Relaxed structures from a DFT study of these cases:
- methoxo(methyl)bis(methylcyclopentadienyl)hafnium adsorbed on bare TiN(100)
- the reaction Hf(MeCp)2Me(OMe) → Hf(MeCp)2(OMe)* + Me* (Hf(MeCp)2Me(OMe) = methoxo(methyl)bis(methylcyclopentadienyl)hafnium) on bare TiN(100)
- the reaction Hf(MeCp)2Me(OMe) → Hf(MeCp)2Me* + OMe* (Hf(MeCp)2Me(OMe) = methoxo(methyl)bis(methylcyclopentadienyl)hafnium) on bare TiN(100)
- the reaction Hf(MeCp)2Me(OMe) → C14H19HfO* + H* (by C-H scission, with the H going to the surface's N; Hf(MeCp)2Me(OMe) = methoxo(methyl)bis(methylcyclopentadienyl)hafnium) on bare TiN(100)

They can include metastable forms and reference structures, such as a clean host or a free molecule. Learned potentials proposed many of the starting structures, and made any amorphous part.

A slab (C14H20HfN52OTi52), relaxed in r2SCAN+rVV10 with the first 52 atoms held:
140
Lattice="10.77 0 0 0 10.77 0 0 0 30" pbc="T T F"
N 0 0 6
Ti 2.071 0.414 6
N 4.142 0.828 6
Ti 6.214 1.243 6
N 8.285 1.657 6
Ti 10.356 2.071 6
N 1.657 2.485 6
Ti 3.728 2.9 6
N 5.799 3.314 6
Ti 7.87 3.728 6
N 9.942 4.142 6
Ti 1.243 4.557 6
N 3.314 4.971 6
Ti 5.385 5.385 6
N 7.456 5.799 6
Ti 9.527 6.214 6
N 0.828 6.628 6
Ti 2.9 7.042 6
N 4.971 7.456 6
Ti 7.042 7.87 6
N 9.113 8.285 6
Ti 0.414 8.699 6
N 2.485 9.113 6
Ti 4.557 9.527 6
N 6.628 9.942 6
Ti 8.699 10.356 6
Ti 0 0 8.112
N 2.071 0.414 8.112
Ti 4.142 0.828 8.112
N 6.214 1.243 8.112
Ti 8.285 1.657 8.112
N 10.356 2.071 8.112
Ti 1.657 2.485 8.112
N 3.728 2.9 8.112
Ti 5.799 3.314 8.112
N 7.87 3.728 8.112
Ti 9.942 4.142 8.112
N 1.243 4.557 8.112
Ti 3.314 4.971 8.112
N 5.385 5.385 8.112
Ti 7.456 5.799 8.112
N 9.527 6.214 8.112
Ti 0.828 6.628 8.112
N 2.9 7.042 8.112
Ti 4.971 7.456 8.112
N 7.042 7.87 8.112
Ti 9.113 8.285 8.112
N 0.414 8.699 8.112
Ti 2.485 9.113 8.112
N 4.557 9.527 8.112
Ti 6.628 9.942 8.112
N 8.699 10.356 8.112
Ti 2.076 0.416 10.225
N 4.145 0.829 10.233
Ti 6.222 1.226 10.242
N 8.285 1.653 10.236
Ti 10.351 2.066 10.227
N 1.657 2.484 10.241
Ti 3.731 2.898 10.225
N 5.802 3.311 10.239
Ti 7.871 3.722 10.226
N 9.942 4.143 10.239
Ti 1.245 4.555 10.225
N 3.315 4.971 10.239
Ti 5.386 5.389 10.225
N 7.456 5.802 10.239
Ti 9.522 6.224 10.229
N 0.827 6.627 10.239
Ti 2.898 7.043 10.223
N 4.974 7.459 10.238
Ti 7.05 7.891 10.248
N 9.11 8.287 10.241
Ti 0.399 8.696 10.227
N 2.486 9.114 10.237
Ti 4.575 9.532 10.231
N 10.767 10.768 10.24
N 6.628 9.942 10.268
Ti 8.682 10.347 10.253
Ti 0.009 0.002 12.228
Ti 4.136 0.834 12.23
Ti 8.289 1.661 12.244
Ti 1.659 2.487 12.235
Ti 5.796 3.321 12.229
Ti 9.944 4.145 12.231
Ti 3.315 4.969 12.235
Ti 7.456 5.793 12.225
Ti 0.831 6.626 12.232
Ti 4.968 7.452 12.229
Ti 2.478 9.11 12.223
Ti 9.121 8.279 12.278
N 2.071 0.414 12.399
N 6.207 1.256 12.372
N 10.363 2.075 12.391
N 3.728 2.902 12.397
N 7.871 3.73 12.393
N 1.244 4.556 12.393
N 5.384 5.384 12.4
N 9.532 6.201 12.378
N 2.898 7.04 12.39
N 7.034 7.858 12.396
N 0.425 8.699 12.376
N 4.542 9.52 12.362
Ti 6.62 9.94 12.354
N 8.706 10.367 12.391
H 9.45 9.135 14.397
H 7.552 1.496 14.542
H 8.744 7.464 14.473
H 4.385 10.698 14.501
H 4.175 8.434 14.731
O 6.344 10.078 14.732
H 9.273 1.908 14.781
H 6.349 6.494 14.907
H 5.529 1.205 15.011
C 5.267 0.148 15.118
C 9.107 8.321 15.053
C 8.304 1.814 15.279
H 8.005 2.808 15.619
H 9.996 7.98 15.593
H 3.424 7.143 15.66
C 4.026 8.051 15.747
C 6.35 6.936 15.897
H 10.32 10.601 16.063
Hf 7.433 9.216 16.228
H 4.966 10.739 16.158
H 3.444 8.789 16.301
C 8.38 0.845 16.411
C 5.322 7.75 16.419
C 9.437 10.718 16.673
H 8.268 6.216 16.775
C 7.359 6.786 16.883
C 7.418 0.666 17.44
H 6.495 1.218 17.54
C 5.731 8.161 17.712
C 9.15 10.006 17.865
C 6.974 7.533 18.011
H 9.772 9.246 18.315
C 7.905 10.465 18.347
H 5.157 8.789 18.379
H 7.53 7.627 18.93
H 7.406 10.135 19.245

A slab (C14H20HfN52OTi52), relaxed in r2SCAN+rVV10 with the first 52 atoms held:
140
Lattice="10.77 0 0 0 10.77 0 0 0 30" pbc="T T F"
N 0 0 6
Ti 2.071 0.414 6
N 4.142 0.828 6
Ti 6.214 1.243 6
N 8.285 1.657 6
Ti 10.356 2.071 6
N 1.657 2.485 6
Ti 3.728 2.9 6
N 5.799 3.314 6
Ti 7.87 3.728 6
N 9.942 4.142 6
Ti 1.243 4.557 6
N 3.314 4.971 6
Ti 5.385 5.385 6
N 7.456 5.799 6
Ti 9.527 6.214 6
N 0.828 6.628 6
Ti 2.9 7.042 6
N 4.971 7.456 6
Ti 7.042 7.87 6
N 9.113 8.285 6
Ti 0.414 8.699 6
N 2.485 9.113 6
Ti 4.557 9.527 6
N 6.628 9.942 6
Ti 8.699 10.356 6
Ti 0 0 8.112
N 2.071 0.414 8.112
Ti 4.142 0.828 8.112
N 6.214 1.243 8.112
Ti 8.285 1.657 8.112
N 10.356 2.071 8.112
Ti 1.657 2.485 8.112
N 3.728 2.9 8.112
Ti 5.799 3.314 8.112
N 7.87 3.728 8.112
Ti 9.942 4.142 8.112
N 1.243 4.557 8.112
Ti 3.314 4.971 8.112
N 5.385 5.385 8.112
Ti 7.456 5.799 8.112
N 9.527 6.214 8.112
Ti 0.828 6.628 8.112
N 2.9 7.042 8.112
Ti 4.971 7.456 8.112
N 7.042 7.87 8.112
Ti 9.113 8.285 8.112
N 0.414 8.699 8.112
Ti 2.485 9.113 8.112
N 4.557 9.527 8.112
Ti 6.628 9.942 8.112
N 8.699 10.356 8.112
Ti 2.07 0.413 10.227
N 4.143 0.829 10.238
Ti 6.215 1.239 10.227
N 8.284 1.656 10.24
Ti 10.355 2.065 10.224
N 1.656 2.485 10.24
Ti 3.727 2.9 10.224
N 5.799 3.314 10.24
Ti 7.868 3.742 10.228
N 9.939 4.144 10.237
Ti 1.238 4.556 10.224
N 3.315 4.972 10.24
Ti 5.396 5.389 10.229
N 7.456 5.802 10.242
Ti 9.512 6.229 10.249
N 0.824 6.627 10.238
Ti 2.897 7.042 10.221
N 4.975 7.457 10.24
Ti 0.396 8.696 10.233
N 2.484 9.113 10.237
Ti 4.567 9.529 10.226
N 6.631 9.939 10.236
Ti 8.697 10.336 10.239
N 10.768 10.768 10.234
Ti 7.061 7.868 10.253
N 9.113 8.284 10.268
Ti 0.002 0.008 12.23
Ti 4.139 0.831 12.231
Ti 8.282 1.663 12.227
Ti 1.657 2.486 12.235
Ti 5.795 3.312 12.234
Ti 9.945 4.136 12.225
Ti 3.313 4.969 12.233
Ti 0.834 6.623 12.229
Ti 4.963 7.454 12.227
Ti 2.492 9.114 12.224
Ti 6.622 9.942 12.245
Ti 7.45 5.791 12.279
N 2.072 0.415 12.397
N 6.21 1.246 12.393
N 10.355 2.072 12.396
N 3.726 2.899 12.392
N 7.871 3.717 12.378
N 1.243 4.554 12.398
N 5.372 5.38 12.377
N 9.54 6.205 12.396
N 2.9 7.041 12.39
N 7.031 7.876 12.39
Ti 9.121 8.286 12.354
N 0.431 8.698 12.363
N 4.551 9.528 12.39
N 8.699 10.37 12.372
H 6.83 6.467 14.395
H 8.113 5.184 14.482
H 0.12 9.841 14.502
H 7.356 10.077 14.543
H 1.159 7.829 14.711
O 9.318 8.518 14.734
H 5.612 9.752 14.757
H 10.671 5.186 14.926
H 9.345 10.581 15.019
C 7.448 5.84 15.057
C 9.993 9.705 15.122
C 6.528 10.062 15.267
H 6.387 0.322 15.602
H 6.747 5.19 15.589
H 2.356 6.896 15.6
C 1.465 7.519 15.716
C 10.512 5.607 15.911
H 5.446 7.458 16.078
Hf 8.646 7.308 16.237
H 10.343 9.653 16.16
H 1.751 8.415 16.27
C 0.389 6.757 16.411
C 6.838 9.151 16.406
C 6.216 7.915 16.682
H 9.017 4.227 16.82
C 9.645 5.1 16.913
C 7.798 9.37 17.429
H 8.437 10.237 17.517
C 10.636 7 17.706
C 6.763 7.382 17.876
C 9.728 5.952 18.028
H 6.487 6.446 18.337
C 7.734 8.294 18.345
H 0.167 7.807 18.361
H 9.188 5.84 18.955
H 8.326 8.192 19.24

A slab (C14H20HfN52OTi52), relaxed in r2SCAN+rVV10 with the first 52 atoms held:
140
Lattice="10.77 0 0 0 10.77 0 0 0 30" pbc="T T F"
N 0 0 6
Ti 2.071 0.414 6
N 4.142 0.828 6
Ti 6.214 1.243 6
N 8.285 1.657 6
Ti 10.356 2.071 6
N 1.657 2.485 6
Ti 3.728 2.9 6
N 5.799 3.314 6
Ti 7.87 3.728 6
N 9.942 4.142 6
Ti 1.243 4.557 6
N 3.314 4.971 6
Ti 5.385 5.385 6
N 7.456 5.799 6
Ti 9.527 6.214 6
N 0.828 6.628 6
Ti 2.9 7.042 6
N 4.971 7.456 6
Ti 7.042 7.87 6
N 9.113 8.285 6
Ti 0.414 8.699 6
N 2.485 9.113 6
Ti 4.557 9.527 6
N 6.628 9.942 6
Ti 8.699 10.356 6
Ti 0 0 8.112
N 2.071 0.414 8.112
Ti 4.142 0.828 8.112
N 6.214 1.243 8.112
Ti 8.285 1.657 8.112
N 10.356 2.071 8.112
Ti 1.657 2.485 8.112
N 3.728 2.9 8.112
Ti 5.799 3.314 8.112
N 7.87 3.728 8.112
Ti 9.942 4.142 8.112
N 1.243 4.557 8.112
Ti 3.314 4.971 8.112
N 5.385 5.385 8.112
Ti 7.456 5.799 8.112
N 9.527 6.214 8.112
Ti 0.828 6.628 8.112
N 2.9 7.042 8.112
Ti 4.971 7.456 8.112
N 7.042 7.87 8.112
Ti 9.113 8.285 8.112
N 0.414 8.699 8.112
Ti 2.485 9.113 8.112
N 4.557 9.527 8.112
Ti 6.628 9.942 8.112
N 8.699 10.356 8.112
Ti 2.063 0.411 10.228
N 4.144 0.828 10.242
Ti 6.229 1.243 10.23
N 8.286 1.652 10.235
Ti 10.342 2.062 10.233
N 1.655 2.485 10.238
Ti 3.732 2.9 10.221
N 5.801 3.314 10.239
Ti 7.873 3.719 10.231
N 9.94 4.145 10.24
Ti 1.241 4.556 10.223
N 3.313 4.971 10.238
Ti 5.384 5.388 10.223
N 7.457 5.799 10.237
Ti 9.524 6.233 10.231
N 0.827 6.629 10.238
Ti 2.896 7.043 10.223
N 4.974 7.458 10.237
Ti 7.06 7.879 10.232
Ti 0.395 8.698 10.235
N 2.483 9.113 10.241
Ti 4.564 9.528 10.228
N 6.631 9.942 10.24
N 10.767 10.767 10.237
N 9.113 8.286 10.263
Ti 8.702 10.346 10.26
Ti 4.138 0.832 12.233
Ti 1.661 2.494 12.227
Ti 5.796 3.318 12.232
Ti 9.944 4.144 12.226
Ti 3.313 4.972 12.234
Ti 7.453 5.793 12.224
Ti 0.832 6.627 12.23
Ti 4.965 7.45 12.227
Ti 2.495 9.111 12.231
Ti 6.619 9.936 12.235
Ti 0.009 10.767 12.237
Ti 8.281 1.668 12.272
N 2.075 0.417 12.392
N 6.196 1.243 12.371
N 10.371 2.078 12.379
N 3.727 2.902 12.392
N 7.868 3.735 12.392
N 1.243 4.558 12.396
N 5.383 5.385 12.391
N 9.528 6.205 12.362
N 2.901 7.041 12.396
N 7.028 7.865 12.372
Ti 9.111 8.292 12.371
N 0.433 8.698 12.383
N 4.556 9.527 12.403
N 8.699 10.357 12.428
H 9.143 1.619 14.329
H 7.374 1.184 14.389
H 0.943 0.47 14.592
O 9.158 8.319 14.587
H 6.878 7.087 14.677
H 9.108 6.265 14.847
C 8.313 1.254 14.949
H 10.717 6.981 14.89
H 5.695 9.773 14.955
C 9.668 7.14 15.181
H 0.973 8.713 15.43
C 0.521 0.105 15.524
H 10.555 2.803 15.521
H 8.153 2.031 15.703
C 6.584 7.098 15.73
H 5.516 6.863 15.771
C 6.31 9.66 15.841
Hf 8.859 9.997 15.794
C 0.585 9.548 15.991
H 7.12 6.311 16.261
H 9.627 7.191 16.274
C 6.83 8.439 16.328
C 10.722 0.92 16.539
C 10.674 2.409 16.532
H 6.332 0.949 16.69
C 6.627 10.686 16.77
H 0.843 2.807 16.929
H 9.863 2.795 17.15
C 10.761 9.505 17.269
C 7.555 8.73 17.506
C 10.376 0.067 17.606
C 7.398 10.119 17.797
H 10.67 8.638 17.906
H 8.056 8.003 18.129
H 9.96 0.386 18.549
H 7.768 10.63 18.67

A slab (C14H20HfN52OTi52), relaxed in r2SCAN+rVV10 with the first 52 atoms held:
140
Lattice="10.77 0 0 0 10.77 0 0 0 30" pbc="T T F"
N 0 0 6
Ti 2.071 0.414 6
N 4.142 0.828 6
Ti 6.214 1.243 6
N 8.285 1.657 6
Ti 10.356 2.071 6
N 1.657 2.485 6
Ti 3.728 2.9 6
N 5.799 3.314 6
Ti 7.87 3.728 6
N 9.942 4.142 6
Ti 1.243 4.557 6
N 3.314 4.971 6
Ti 5.385 5.385 6
N 7.456 5.799 6
Ti 9.527 6.214 6
N 0.828 6.628 6
Ti 2.9 7.042 6
N 4.971 7.456 6
Ti 7.042 7.87 6
N 9.113 8.285 6
Ti 0.414 8.699 6
N 2.485 9.113 6
Ti 4.557 9.527 6
N 6.628 9.942 6
Ti 8.699 10.356 6
Ti 0 0 8.112
N 2.071 0.414 8.112
Ti 4.142 0.828 8.112
N 6.214 1.243 8.112
Ti 8.285 1.657 8.112
N 10.356 2.071 8.112
Ti 1.657 2.485 8.112
N 3.728 2.9 8.112
Ti 5.799 3.314 8.112
N 7.87 3.728 8.112
Ti 9.942 4.142 8.112
N 1.243 4.557 8.112
Ti 3.314 4.971 8.112
N 5.385 5.385 8.112
Ti 7.456 5.799 8.112
N 9.527 6.214 8.112
Ti 0.828 6.628 8.112
N 2.9 7.042 8.112
Ti 4.971 7.456 8.112
N 7.042 7.87 8.112
Ti 9.113 8.285 8.112
N 0.414 8.699 8.112
Ti 2.485 9.113 8.112
N 4.557 9.527 8.112
Ti 6.628 9.942 8.112
N 8.699 10.356 8.112
N 0.001 0 10.24
Ti 2.071 0.417 10.226
N 4.142 0.829 10.243
Ti 6.211 1.252 10.23
N 8.283 1.657 10.24
Ti 10.354 2.07 10.224
N 1.659 2.487 10.241
Ti 3.739 2.904 10.235
N 5.799 3.314 10.244
Ti 7.857 3.728 10.236
N 9.94 4.142 10.241
Ti 1.247 4.558 10.225
N 3.316 4.971 10.24
Ti 5.386 5.378 10.24
N 7.455 5.798 10.242
Ti 9.525 6.213 10.228
N 0.829 6.627 10.243
Ti 2.906 7.042 10.235
N 4.971 7.454 10.235
Ti 7.036 7.865 10.229
N 9.112 8.284 10.242
Ti 0.417 8.697 10.225
N 2.487 9.114 10.241
Ti 4.558 9.525 10.228
N 6.628 9.942 10.24
Ti 8.699 10.355 10.226
Ti -0.001 -0.001 12.236
Ti 4.142 0.826 12.237
Ti 8.289 1.654 12.233
Ti 1.655 2.482 12.235
Ti 9.948 4.142 12.231
Ti 3.311 4.972 12.237
Ti 7.452 5.804 12.238
Ti 0.825 6.628 12.237
Ti 4.973 7.46 12.247
Ti 9.115 8.285 12.237
Ti 2.483 9.116 12.235
Ti 6.63 9.945 12.231
Ti 5.798 3.307 12.289
N 2.07 0.414 12.393
N 6.217 1.233 12.379
N 10.357 2.071 12.394
N 3.718 2.897 12.388
N 7.885 3.73 12.376
N 1.241 4.556 12.392
N 5.383 5.389 12.379
N 9.528 6.213 12.398
N 2.893 7.042 12.395
N 7.046 7.873 12.387
N 0.413 8.699 12.396
N 4.556 9.531 12.392
N 8.7 10.356 12.394
H 6.709 3.518 14.38
H 4.392 7.32 14.501
H 4.912 3.445 14.61
H 5.891 8.267 14.79
H 8.777 4.505 14.964
C 5.892 3.296 15.079
H 2.809 4.17 15.093
H 8.288 7.259 15.07
C 5.193 7.546 15.232
H 5.974 2.241 15.353
H 2.865 5.918 15.373
O 5.85 6.391 15.614
C 2.691 4.951 15.85
C 8.576 4.632 16.02
H 9.768 7.442 16.016
C 8.7 7.215 16.082
H 4.688 8.036 16.075
H 1.642 4.928 16.163
H 8.334 2.53 16.731
Hf 6.137 4.828 16.718
C 8.484 5.869 16.689
H 8.224 7.999 16.674
H 3.934 2.528 16.93
C 8.33 3.587 16.953
C 3.605 4.722 17.01
C 4.122 3.469 17.424
C 4.102 5.692 17.913
H 3.906 6.754 17.861
C 8.121 5.59 18.032
C 8.069 4.178 18.201
C 4.928 3.663 18.567
H 7.975 6.33 18.807
C 4.923 5.048 18.868
H 5.451 2.893 19.112
H 7.85 3.659 19.121
H 5.439 5.525 19.688

A slab (C14H20HfN52OTi52), relaxed in r2SCAN+rVV10 with the first 52 atoms held:
140
Lattice="10.77 0 0 0 10.77 0 0 0 30" pbc="T T F"
N 0 0 6
Ti 2.071 0.414 6
N 4.142 0.828 6
Ti 6.214 1.243 6
N 8.285 1.657 6
Ti 10.356 2.071 6
N 1.657 2.485 6
Ti 3.728 2.9 6
N 5.799 3.314 6
Ti 7.87 3.728 6
N 9.942 4.142 6
Ti 1.243 4.557 6
N 3.314 4.971 6
Ti 5.385 5.385 6
N 7.456 5.799 6
Ti 9.527 6.214 6
N 0.828 6.628 6
Ti 2.9 7.042 6
N 4.971 7.456 6
Ti 7.042 7.87 6
N 9.113 8.285 6
Ti 0.414 8.699 6
N 2.485 9.113 6
Ti 4.557 9.527 6
N 6.628 9.942 6
Ti 8.699 10.356 6
Ti 0 0 8.112
N 2.071 0.414 8.112
Ti 4.142 0.828 8.112
N 6.214 1.243 8.112
Ti 8.285 1.657 8.112
N 10.356 2.071 8.112
Ti 1.657 2.485 8.112
N 3.728 2.9 8.112
Ti 5.799 3.314 8.112
N 7.87 3.728 8.112
Ti 9.942 4.142 8.112
N 1.243 4.557 8.112
Ti 3.314 4.971 8.112
N 5.385 5.385 8.112
Ti 7.456 5.799 8.112
N 9.527 6.214 8.112
Ti 0.828 6.628 8.112
N 2.9 7.042 8.112
Ti 4.971 7.456 8.112
N 7.042 7.87 8.112
Ti 9.113 8.285 8.112
N 0.414 8.699 8.112
Ti 2.485 9.113 8.112
N 4.557 9.527 8.112
Ti 6.628 9.942 8.112
N 8.699 10.356 8.112
Ti 2.055 0.412 10.235
N 4.14 0.827 10.238
Ti 6.217 1.243 10.222
N 8.287 1.657 10.243
Ti 10.36 2.056 10.235
N 1.656 2.484 10.234
Ti 3.725 2.898 10.229
N 5.799 3.314 10.241
Ti 7.871 3.729 10.225
N 9.942 4.14 10.241
Ti 1.242 4.55 10.228
N 3.312 4.97 10.241
Ti 5.384 5.385 10.227
N 7.456 5.8 10.24
Ti 9.526 6.219 10.226
N 0.827 6.629 10.239
Ti 2.897 7.041 10.226
N 4.97 7.456 10.241
Ti 7.043 7.872 10.226
N 9.115 8.286 10.233
Ti 0.411 8.716 10.243
N 2.483 9.113 10.235
Ti 4.552 9.526 10.226
N 6.63 9.942 10.238
Ti 8.717 10.356 10.241
N 0.001 0.001 10.268
Ti 4.151 0.83 12.225
Ti 8.278 1.659 12.237
Ti 1.659 2.491 12.235
Ti 5.798 3.315 12.237
Ti 9.937 4.146 12.231
Ti 3.314 4.971 12.237
Ti 7.453 5.799 12.236
Ti 0.829 6.621 12.229
Ti 4.97 7.456 12.237
Ti 9.116 8.275 12.228
Ti 2.486 9.106 12.23
Ti 6.62 9.939 12.228
Ti 0.006 0.01 12.356
N 2.087 0.411 12.359
N 6.212 1.243 12.395
N 10.349 2.083 12.367
N 3.731 2.899 12.398
N 7.867 3.729 12.396
N 1.24 4.557 12.4
N 5.384 5.385 12.393
N 9.525 6.213 12.399
N 2.899 7.039 12.39
N 7.04 7.87 12.386
N 0.418 8.691 12.405
N 4.558 9.526 12.393
N 8.689 10.36 12.375
H 8.719 9.298 14.316
H 1.89 1.501 14.488
H 2.799 9.715 14.608
O 0.21 0.302 14.755
H 0.341 2.366 14.798
H 1.414 7.406 14.979
C 0.943 1.487 15.05
H 8.607 1.285 15.221
H 6.955 0.7 15.397
C 8.789 9.166 15.387
C 2.484 9.277 15.548
H 9.602 7.119 15.696
C 1.742 8.087 15.75
C 7.919 0.779 15.909
H 3.71 0.901 16.133
H 1.205 1.563 16.111
C 9.269 8.057 16.115
C 8.442 10.201 16.288
Hf 0.178 9.859 16.41
H 7.787 1.414 16.786
C 2.753 9.867 16.798
C 3.623 0.288 17.032
C 1.575 7.924 17.149
H 4.632 10.731 17.302
C 9.222 8.402 17.489
H 1.065 7.106 17.632
C 8.707 9.714 17.59
H 3.258 0.917 17.845
C 2.166 9.031 17.789
H 10.235 1.355 17.95
C 0.233 0.588 18.11
H 1.191 1.105 18.212
H 9.514 7.773 18.316
H 8.556 10.265 18.505
H 2.187 9.216 18.853
H 0.02 0.133 19.082

A slab (C14H20HfN52OTi52), relaxed in r2SCAN+rVV10 with the first 52 atoms held:
140
Lattice="10.77 0 0 0 10.77 0 0 0 30" pbc="T T F"
N 0 0 6
Ti 2.071 0.414 6
N 4.142 0.828 6
Ti 6.214 1.243 6
N 8.285 1.657 6
Ti 10.356 2.071 6
N 1.657 2.485 6
Ti 3.728 2.9 6
N 5.799 3.314 6
Ti 7.87 3.728 6
N 9.942 4.142 6
Ti 1.243 4.557 6
N 3.314 4.971 6
Ti 5.385 5.385 6
N 7.456 5.799 6
Ti 9.527 6.214 6
N 0.828 6.628 6
Ti 2.9 7.042 6
N 4.971 7.456 6
Ti 7.042 7.87 6
N 9.113 8.285 6
Ti 0.414 8.699 6
N 2.485 9.113 6
Ti 4.557 9.527 6
N 6.628 9.942 6
Ti 8.699 10.356 6
Ti 0 0 8.112
N 2.071 0.414 8.112
Ti 4.142 0.828 8.112
N 6.214 1.243 8.112
Ti 8.285 1.657 8.112
N 10.356 2.071 8.112
Ti 1.657 2.485 8.112
N 3.728 2.9 8.112
Ti 5.799 3.314 8.112
N 7.87 3.728 8.112
Ti 9.942 4.142 8.112
N 1.243 4.557 8.112
Ti 3.314 4.971 8.112
N 5.385 5.385 8.112
Ti 7.456 5.799 8.112
N 9.527 6.214 8.112
Ti 0.828 6.628 8.112
N 2.9 7.042 8.112
Ti 4.971 7.456 8.112
N 7.042 7.87 8.112
Ti 9.113 8.285 8.112
N 0.414 8.699 8.112
Ti 2.485 9.113 8.112
N 4.557 9.527 8.112
Ti 6.628 9.942 8.112
N 8.699 10.356 8.112
Ti 2.06 0.41 10.229
N 4.141 0.828 10.24
Ti 6.218 1.244 10.223
N 8.287 1.655 10.237
Ti 10.358 2.058 10.228
N 1.657 2.485 10.24
Ti 3.729 2.9 10.224
N 5.801 3.315 10.24
Ti 7.871 3.734 10.224
N 9.941 4.144 10.24
Ti 1.241 4.56 10.228
N 3.313 4.971 10.238
Ti 5.386 5.386 10.227
N 7.458 5.801 10.234
Ti 9.53 6.233 10.239
N 0.826 6.631 10.237
Ti 2.889 7.041 10.227
N 4.972 7.457 10.238
Ti 7.06 7.873 10.233
N 2.481 9.112 10.24
Ti 4.558 9.528 10.221
N 6.632 9.942 10.238
Ti 8.713 10.341 10.249
N 0 10.767 10.241
N 9.113 8.285 10.268
Ti 0.395 8.702 10.253
Ti 4.143 0.831 12.233
Ti 8.281 1.664 12.225
Ti 1.66 2.486 12.233
Ti 5.799 3.313 12.235
Ti 9.944 4.136 12.227
Ti 3.318 4.968 12.231
Ti 7.454 5.791 12.23
Ti 0.834 6.627 12.247
Ti 4.965 7.455 12.224
Ti 2.493 9.116 12.227
Ti 6.622 9.946 12.229
Ti 0.005 0.007 12.278
N 2.084 0.419 12.377
N 6.213 1.245 12.398
N 10.355 2.082 12.377
N 3.73 2.9 12.392
N 7.872 3.728 12.397
N 1.246 4.554 12.393
N 5.384 5.384 12.396
N 9.527 6.199 12.372
N 2.905 7.041 12.39
N 7.024 7.871 12.363
Ti 9.104 8.283 12.353
N 0.425 8.693 12.391
N 4.556 9.528 12.391
N 8.686 10.364 12.395
H 0.621 10.103 14.398
H 10.106 0.613 14.478
H 7.327 6.73 14.499
H 0.082 6.485 14.551
O 8.901 8.052 14.731
H 6.276 8.725 14.727
H 1.822 6.832 14.752
H 7.529 0.599 14.913
H 8.871 5.988 15.016
C 8.225 6.866 15.118
C 0 10.73 15.056
C 0.914 6.51 15.269
H 0.697 0.612 15.59
H 1.069 5.483 15.606
H 5.082 9.65 15.627
C 5.98 9.035 15.735
C 7.696 0.187 15.9
H 2 9.112 16.083
H 7.874 6.919 16.157
Hf 9.568 9.264 16.234
H 5.709 8.139 16.296
C 0.603 7.422 16.409
C 7.057 9.809 16.415
C 1.228 8.657 16.686
H 9.188 1.584 16.789
C 8.565 0.709 16.893
C 10.412 7.205 17.431
H 9.772 6.34 17.518
C 7.587 9.582 17.711
C 0.68 9.191 17.879
C 8.492 10.637 18.016
C 10.477 8.282 18.346
H 0.957 10.128 18.34
H 7.293 8.78 18.375
H 9.038 10.759 18.939
H 9.883 8.386 19.241
